Relaxed surfaces of Hf4Al2CN (P-3m1)

Miller indices refer to the conventional cell with roughly a = 3.2 Å, c = 14.4 Å. A slab's termination, or an adsorbate's site, needn't be the most stable one. Unless it was free, the lattice is the bulk crystal's, which may come from another functional.

A (10-10) slab (6 Al, 3 C, 12 Hf and 3 N atoms), relaxed in RPBE:
24
Lattice="3.2601 0 0 0 14.4054 0 0 0 24.411" pbc="T T F"
Al 1.63 10.716 7.92
Hf 0 13.127 8.534
Hf 0 8.403 8.621
C 1.63 0.036 9.298
N 1.63 7.071 9.337
Hf 0 1.25 10.326
Hf 0 5.947 10.398
Al 0 10.797 10.392
Al 1.63 3.627 11.348
Hf 1.63 8.493 11.251
Hf 1.63 13.131 11.275
C 0 0 12.206
N 0 7.203 12.206
Hf 1.63 1.274 13.136
Al 1.63 10.779 13.063
Hf 1.63 5.912 13.16
Al 0 3.608 14.02
Hf 0 8.459 14.013
Hf 0 13.155 14.085
N 1.63 7.335 15.074
C 1.63 14.37 15.113
Hf 0 6.002 15.79
Hf 0 1.279 15.877
Al 1.63 3.69 16.491

A (10-10) slab with N added as an adsorbate (12 Al, 6 C, 24 Hf and 7 N atoms), relaxed in RPBE with the first 32 atoms held:
49
Lattice="6.5202 0 0 0 14.4054 0 0 0 24.411" pbc="T T F"
Al 1.63 10.716 6.67
Al 4.89 10.716 6.67
Hf 0 13.127 7.284
Hf 3.26 13.127 7.284
Hf 0 8.403 7.371
Hf 3.26 8.403 7.371
C 1.63 0.036 8.048
C 4.89 0.036 8.048
N 1.63 7.071 8.087
N 4.89 7.071 8.087
Hf 0 1.25 9.076
Hf 3.26 1.25 9.076
Hf 0 5.947 9.148
Hf 3.26 5.947 9.148
Al 0 10.797 9.142
Al 3.26 10.797 9.142
Hf 1.63 8.493 10.001
Hf 4.89 8.493 10.001
Hf 1.63 13.131 10.025
Hf 4.89 13.131 10.025
Al 1.63 3.627 10.098
Al 4.89 3.627 10.098
C 0 0 10.956
C 3.26 0 10.956
N 0 7.203 10.956
N 3.26 7.203 10.956
Al 1.63 10.779 11.813
Al 4.89 10.779 11.813
Hf 1.63 1.274 11.886
Hf 4.89 1.274 11.886
Hf 1.63 5.912 11.91
Hf 4.89 5.912 11.91
Al 0.102 3.611 12.797
Al 3.158 3.611 12.797
Hf 3.271 8.443 12.762
Hf 6.509 8.443 12.762
Hf 3.264 13.151 12.833
Hf 6.516 13.151 12.833
N 1.63 7.321 13.728
N 4.89 7.358 13.823
C 1.63 14.368 13.84
C 4.89 14.34 13.885
Hf 0.011 1.268 14.614
Hf 3.249 1.268 14.613
Hf 0.086 5.959 14.649
Hf 3.174 5.959 14.649
Al 4.891 3.645 15.028
Al 1.629 3.527 15.535
N 1.63 5.374 15.888

A (10-10) slab with N added as an adsorbate (12 Al, 6 C, 24 Hf and 7 N atoms), relaxed in RPBE with the first 32 atoms held:
49
Lattice="6.5202 0 0 0 14.4054 0 0 0 24.411" pbc="T T F"
Al 1.63 10.716 6.67
Al 4.89 10.716 6.67
Hf 0 13.127 7.284
Hf 3.26 13.127 7.284
Hf 0 8.403 7.371
Hf 3.26 8.403 7.371
C 1.63 0.036 8.048
C 4.89 0.036 8.048
N 1.63 7.071 8.087
N 4.89 7.071 8.087
Hf 0 1.25 9.076
Hf 3.26 1.25 9.076
Hf 0 5.947 9.148
Hf 3.26 5.947 9.148
Al 0 10.797 9.142
Al 3.26 10.797 9.142
Hf 1.63 8.493 10.001
Hf 4.89 8.493 10.001
Hf 1.63 13.131 10.025
Hf 4.89 13.131 10.025
Al 1.63 3.627 10.098
Al 4.89 3.627 10.098
C 0 0 10.956
C 3.26 0 10.956
N 0 7.203 10.956
N 3.26 7.203 10.956
Al 1.63 10.779 11.813
Al 4.89 10.779 11.813
Hf 1.63 1.274 11.886
Hf 4.89 1.274 11.886
Hf 1.63 5.912 11.91
Hf 4.89 5.912 11.91
Al 0.087 3.61 12.767
Al 3.173 3.61 12.767
Hf 3.263 8.46 12.768
Hf 6.517 8.46 12.768
Hf 3.27 13.16 12.85
Hf 6.51 13.16 12.849
N 1.63 7.336 13.807
N 4.89 7.351 13.834
C 1.63 14.354 13.777
C 4.89 14.323 13.874
Hf 0.006 6.008 14.531
Hf 3.254 6.009 14.531
Hf 0.076 1.3 14.722
Hf 3.184 1.3 14.722
Al 4.89 3.71 15.044
Al 1.632 3.817 15.493
N 1.63 1.993 15.902

A (0001) slab (2 Al, 1 C, 4 Hf and 1 N atoms), relaxed in RPBE with the first 3 atoms held:
8
Lattice="3.2601 0 0 -1.63 2.8233 0 0 0 27.0514" pbc="T T F"
N 0 0 11.073
Hf 1.63 0.941 12.341
Al 0 1.882 14.646
Al 1.63 0.941 7.509
Hf 0 1.882 9.788
Hf 1.63 0.941 17.002
C 0 0 18.276
Hf 0 1.882 19.55

A (0001) slab with N added as an adsorbate (6 Al, 3 C, 12 Hf and 4 N atoms), relaxed in RPBE with the first 15 atoms held:
25
Lattice="0 5.6466 0 -4.8901 2.8233 0 0 0 27.0514" pbc="T T F"
Al -1.63 0.941 6.259
Al -3.26 3.764 6.259
Al 0 3.764 6.259
Hf -3.26 1.882 8.538
Hf 0 1.882 8.538
Hf -1.63 4.706 8.538
N 0 0 9.823
N -1.63 2.823 9.823
N -3.26 5.647 9.823
Hf -1.63 0.941 11.091
Hf -3.26 3.764 11.091
Hf 0 3.764 11.091
Al -3.26 1.882 13.396
Al 0 1.882 13.396
Al -1.63 4.706 13.396
Hf -1.63 0.941 15.687
Hf -3.26 3.764 15.774
Hf 0 3.764 15.774
C -0.024 0.014 17.023
C -1.63 2.796 17.023
C -3.236 5.66 17.023
Hf -3.162 1.825 18.37
Hf -0.098 1.825 18.37
Hf -1.63 4.819 18.37
N -1.63 0.941 19.468

A (0001) slab with N added as an adsorbate (6 Al, 3 C, 12 Hf and 4 N atoms), relaxed in RPBE with the first 18 atoms held:
25
Lattice="0 5.6466 0 -4.8901 2.8233 0 0 0 27.0514" pbc="T T F"
Hf -3.26 1.882 6.252
Hf 0 1.882 6.252
Hf -1.63 4.706 6.252
C 0 0 7.525
C -1.63 2.823 7.525
C -3.26 5.647 7.525
Hf -1.63 0.941 8.799
Hf -3.26 3.764 8.799
Hf 0 3.764 8.799
Al -3.26 1.882 11.156
Al 0 1.882 11.156
Al -1.63 4.706 11.156
Hf -1.63 0.941 13.461
Hf -3.26 3.764 13.461
Hf 0 3.764 13.461
N 0 0 14.729
N -1.63 2.823 14.729
N -3.26 5.647 14.729
Hf -3.262 1.883 16.016
Hf 0 1.883 16.041
Hf -1.631 4.705 16.041
Al -1.65 0.953 18.255
Al -3.245 3.728 18.26
Al -4.851 6.592 18.26
N -3.253 1.878 18.636
